Relaxed crystal structures

DyZn5 (P6/mmm), relaxed in r2SCAN:
{"group": "P6/mmm", "cell": {"a": 5.259, "c": 4.127}, "sites": [["Dy", "1a", 0, 0, 0], ["Zn", "2c", "1/3", "2/3", 0], ["Zn", "3g", 0.5, 0, 0.5]]}
